Relaxed structures from a DFT study of the aqueous oxidation of the Ge-Si bond of Ge(OH)2F-SiH3 (a cluster model of SiGe) by H2O2; 3 further explicit waters, multistep oxidation

They can include metastable forms and fragments. Learned potentials proposed many of the starting structures.

The reactants' complex (1 F, 1 Ge, 13 H, 7 O and 1 Si atoms, singlet), relaxed in B3LYP-D4 in a continuum of water:
23
pbc="F F F"
O 1.686 -0.446 0.333
Ge 0.614 0.061 1.661
O -0.052 -1.534 2.16
F 1.735 0.47 3.002
Si -0.932 1.861 1.317
O -0.636 -1.427 -1.804
O 0.63 -2.068 -1.559
O 2.215 1.608 -1.279
O -0.277 1.267 -2.29
O -1.996 -2.281 0.316
H 1.961 0.335 -0.232
H -0.506 -1.494 3.019
H -1.471 2.208 2.651
H -1.985 1.348 0.417
H -0.177 2.983 0.72
H -1.203 -1.752 -1.042
H 1.038 -1.49 -0.858
H 1.317 1.586 -1.701
H 2.254 2.451 -0.802
H -0.436 0.31 -2.105
H -0.342 1.351 -3.253
H -1.335 -2.103 1.024
H -2.105 -3.245 0.304

The products' complex (1 F, 1 Ge, 13 H, 7 O and 1 Si atoms, singlet), relaxed in B3LYP-D4 in a continuum of water:
23
pbc="F F F"
O 1.837 0.515 0.547
Ge 1.31 -1.142 0.807
O -0.104 -1.382 1.81
F 2.598 -2.002 1.64
Si 0.142 -2.427 -1.886
O 1.243 -1.948 -0.747
O -1.821 0.873 -1.169
O -1.696 0.745 1.508
O 0.758 1.493 -1.835
O 0.548 2.195 2.132
H 1.231 1.151 -1.042
H -0.754 -0.626 1.734
H 0.145 -1.461 -3.009
H 0.556 -3.762 -2.375
H -1.214 -2.501 -1.293
H 1.42 1.159 1.199
H -2.394 1.57 -1.522
H -2.578 0.78 1.909
H -1.825 0.829 0.523
H 1.073 0.943 -2.569
H -0.905 1.116 -1.462
H 0.765 2.111 3.073
H -0.337 1.77 2.029

An intermediate (1 F, 1 Ge, 13 H, 7 O and 1 Si atoms, singlet), relaxed in B3LYP-D4 in a continuum of water:
23
pbc="F F F"
O -0.3 0.106 1.781
Ge 1.293 1.425 1.794
O 0.499 2.467 0.446
F 2.154 0.388 0.469
Si -1.223 2.437 -2.933
O -0.565 -0.858 -0.732
O 0.765 -1.354 -0.977
O -0.437 1.535 -1.791
O 0.885 -3.499 0.837
O 0.232 -2.101 3.084
H -0.129 -0.72 2.343
H -0.09 1.96 -0.942
H -1.623 1.501 -4.008
H -2.428 3.093 -2.364
H -0.328 3.487 -3.485
H -0.54 -2.501 3.513
H -0.592 -0.006 -1.263
H 1.34 -0.723 -0.467
H 0.826 -2.808 0.139
H 0.243 -4.176 0.575
H 0.094 3.276 0.798
H 0.443 -2.691 2.313
H -0.52 -0.237 0.871

An intermediate (1 F, 1 Ge, 13 H, 7 O and 1 Si atoms, singlet), relaxed in B3LYP-D4 in a continuum of water:
23
pbc="F F F"
O -1.187 -1.206 -1.706
Ge -0.548 -0.198 -0.342
O -1.22 -1.225 1.042
F -1.865 1.13 -0.3
Si 1.857 0.798 -0.348
O -3.733 -2.106 -0.784
O -3.551 -2.455 0.604
O -4.483 0.447 -0.492
O 5.26 0.818 1.538
O 3.629 1.624 -0.312
H -2.06 -1.599 -1.476
H -1.032 -0.857 1.92
H 2.391 -0.546 -0.636
H 1.477 1.68 -1.466
H 1.665 1.212 1.052
H -4.123 -1.187 -0.729
H -2.679 -2.017 0.827
H -3.565 0.793 -0.444
H -4.874 0.866 -1.273
H 5.215 -0.144 1.667
H 5.027 1.196 2.401
H 4.277 1.304 0.406
H 4.123 1.671 -1.149

An intermediate (1 F, 1 Ge, 13 H, 7 O and 1 Si atoms, singlet), relaxed in B3LYP-D4 in a continuum of water:
23
pbc="F F F"
O -1.378 0.682 1.323
Ge -1.883 -1.099 1.74
O -1.554 -1.549 -0.124
F -0.095 -1.582 2.278
Si 2.706 0.787 1.451
O -2.81 0.441 -1.488
O -1.892 1.488 -1.098
O 1.978 -0.653 1.048
O 0.716 -1.214 -1.166
O 0.384 0.966 -2.443
H 1.219 -0.99 1.602
H -1.892 -2.437 -0.325
H 3.756 1.009 0.432
H 1.73 1.903 1.428
H 3.311 0.697 2.803
H -1.633 1.29 2.035
H -2.382 -0.376 -1.111
H -1.701 1.275 -0.124
H 1.311 -0.987 -0.383
H -0.229 -1.385 -0.742
H 0.626 -0.357 -1.734
H -0.471 1.24 -2.016
H 0.184 0.85 -3.385
